Relaxed structures: P-3m1 PdTe2(0001) on P4/nmm LaSF(001)

6 cells of PdTe2(0001) on 5 of LaSF(001), with [11-20] along [100]; the film is strained by −0.4% and −4.2% in the plane and +3.3% along its normal. The learned potential PET-MAD placed the film on the substrate, for up to three pairs of terminations. DFT then relaxed up to 6 Å on each side of the interface, with the rest of the substrate held and the rest of the film rigid, and the same atoms of each slab alone.

The interface (30 F, 30 La, 18 Pd, 30 S and 36 Te atoms), relaxed in r2SCAN+rVV10:
144
Lattice="4.0386 0 0 0 20.1929 0 0 0 50.4" pbc="T T F"
S 2.022 0.001 7.572
S 2.022 4.04 7.572
S 2.022 8.078 7.572
S 2.022 12.117 7.572
S 2.022 16.156 7.572
La 0.004 2.014 8.467
La 0.004 6.053 8.467
La 0.004 10.092 8.467
La 0.004 14.13 8.467
La 0.004 18.169 8.467
F 2.022 2.016 10.082
F 0.006 4.034 10.084
F 2.022 6.054 10.082
F 0.006 8.072 10.084
F 2.022 10.093 10.082
F 0.006 12.111 10.084
F 2.022 14.131 10.082
F 0.006 16.15 10.084
F 2.022 18.17 10.082
F 0.006 20.188 10.084
La 2.022 -0.002 11.688
La 2.022 4.037 11.688
La 2.022 8.076 11.688
La 2.022 12.114 11.688
La 2.022 16.153 11.688
S 0 2.019 12.512
S 0 6.058 12.512
S 0 10.097 12.512
S 0 14.135 12.512
S 0 18.174 12.512
S 2.019 0 14.617
S 2.019 4.039 14.617
S 2.019 8.077 14.617
S 2.019 12.116 14.617
S 2.019 16.154 14.617
La 0 2.019 15.44
La 0 6.058 15.44
La 0 10.097 15.44
La 0 14.135 15.44
La 0 18.174 15.44
F 0 0 17.031
F 2.019 2.019 17.031
F 0 4.039 17.031
F 2.019 6.058 17.031
F 0 8.077 17.031
F 2.019 10.097 17.031
F 0 12.116 17.031
F 2.019 14.135 17.031
F 0 16.154 17.031
F 2.019 18.174 17.031
La 2.019 0 18.622
La 2.019 4.039 18.622
La 2.019 8.077 18.622
La 2.019 12.116 18.622
La 2.019 16.154 18.622
S 0 2.019 19.444
S 0 6.058 19.444
S 0 10.097 19.444
S 0 14.135 19.444
S 0 18.174 19.444
S 2.019 0 21.55
S 2.019 4.039 21.55
S 2.019 8.077 21.55
S 2.019 12.116 21.55
S 2.019 16.154 21.55
La 0.005 2.012 22.372
La 4.034 6.054 22.365
La 0.005 10.105 22.368
La 4.037 14.141 22.373
La 0.001 18.173 22.374
F 2.002 6.059 23.948
F 0.003 20.186 23.95
F 2.035 2.02 23.952
F 0.002 4.036 23.956
F 0 8.085 23.957
F 2.035 10.101 23.956
F 0 12.126 23.962
F 2.013 14.135 23.962
F 0.002 16.153 23.952
F 2.022 18.171 23.956
La 2.03 4.026 25.537
La 2.021 8.081 25.521
La 2.013 12.138 25.556
La 2.034 16.164 25.554
La 2.015 20.181 25.555
S 0.041 2.001 26.375
S 3.989 6.058 26.377
S 0.044 10.111 26.394
S 4.019 14.153 26.405
S 0.001 18.169 26.387
Te 1.173 12.898 29.348
Te 3.005 16.367 29.258
Te 1.168 19.848 29.258
Te 3.009 3.063 29.391
Te 1.151 6.303 29.536
Te 3.022 9.54 29.515
Pd 3.134 18.674 30.65
Pd 1.035 15.268 30.681
Pd 1.043 1.87 30.758
Pd 3.155 11.896 30.822
Pd 3.135 5.22 30.942
Pd 1.034 8.55 30.977
Te 3.078 0.712 32.128
Te 3.069 14.225 32.136
Te 1.1 17.563 32.063
Te 1.109 4.067 32.279
Te 1.128 10.874 32.269
Te 3.06 7.472 32.359
Te 3.096 3.018 34.672
Te 1.077 6.384 34.672
Te 3.096 9.749 34.672
Te 1.077 13.115 34.672
Te 3.096 16.48 34.672
Te 1.077 19.846 34.672
Pd 1.078 1.926 36.099
Pd 3.098 5.292 36.099
Pd 1.078 8.657 36.099
Pd 3.098 12.023 36.099
Pd 1.078 15.388 36.099
Pd 3.098 18.754 36.099
Te 3.101 0.834 37.525
Te 1.081 4.199 37.525
Te 3.101 7.565 37.525
Te 1.081 10.93 37.525
Te 3.101 14.296 37.525
Te 1.081 17.661 37.525
Te 3.095 3.118 40.027
Te 1.076 6.483 40.027
Te 3.095 9.848 40.027
Te 1.076 13.214 40.027
Te 3.095 16.579 40.027
Te 1.076 19.945 40.027
Pd 1.078 2.031 41.428
Pd 3.097 5.396 41.428
Pd 1.078 8.762 41.428
Pd 3.097 12.127 41.428
Pd 1.078 15.493 41.428
Pd 3.097 18.858 41.428
Te 3.099 0.944 42.858
Te 1.08 4.31 42.858
Te 3.099 7.675 42.858
Te 1.08 11.041 42.858
Te 3.099 14.406 42.858
Te 1.08 17.772 42.858

The strained slab of P-3m1 PdTe2(0001) alone (18 Pd and 36 Te atoms), relaxed in r2SCAN+rVV10:
54
Lattice="4.0386 0 0 0 20.1929 0 0 0 26.88" pbc="T T F"
Te 3.115 2.923 6.681
Te 1.099 6.288 6.679
Te 3.118 9.655 6.68
Te 1.098 13.02 6.682
Te 3.118 16.385 6.681
Te 1.099 19.751 6.681
Pd 1.099 1.837 8.109
Pd 3.119 5.202 8.109
Pd 1.1 8.566 8.109
Pd 3.118 11.932 8.111
Pd 1.099 15.298 8.111
Pd 3.118 18.663 8.11
Te 3.117 0.749 9.507
Te 1.099 4.115 9.508
Te 3.118 7.479 9.507
Te 1.098 10.844 9.508
Te 3.118 14.21 9.509
Te 1.099 17.576 9.509
Te 3.119 3.045 12.015
Te 1.099 6.41 12.015
Te 3.119 9.776 12.015
Te 1.099 13.141 12.015
Te 3.119 16.506 12.015
Te 1.099 19.872 12.015
Pd 1.101 1.953 13.441
Pd 3.12 5.318 13.441
Pd 1.101 8.684 13.441
Pd 3.12 12.049 13.441
Pd 1.101 15.415 13.441
Pd 3.12 18.78 13.441
Te 3.123 0.86 14.868
Te 1.104 4.226 14.868
Te 3.123 7.591 14.868
Te 1.104 10.957 14.868
Te 3.123 14.322 14.868
Te 1.104 17.687 14.868
Te 3.118 3.144 17.37
Te 1.099 6.509 17.37
Te 3.118 9.875 17.37
Te 1.099 13.24 17.37
Te 3.118 16.606 17.37
Te 1.099 19.971 17.37
Pd 1.1 2.057 18.771
Pd 3.12 5.423 18.771
Pd 1.1 8.788 18.771
Pd 3.12 12.154 18.771
Pd 1.1 15.519 18.771
Pd 3.12 18.885 18.771
Te 3.122 0.971 20.201
Te 1.102 4.336 20.201
Te 3.122 7.702 20.201
Te 1.102 11.067 20.201
Te 3.122 14.432 20.201
Te 1.102 17.798 20.201
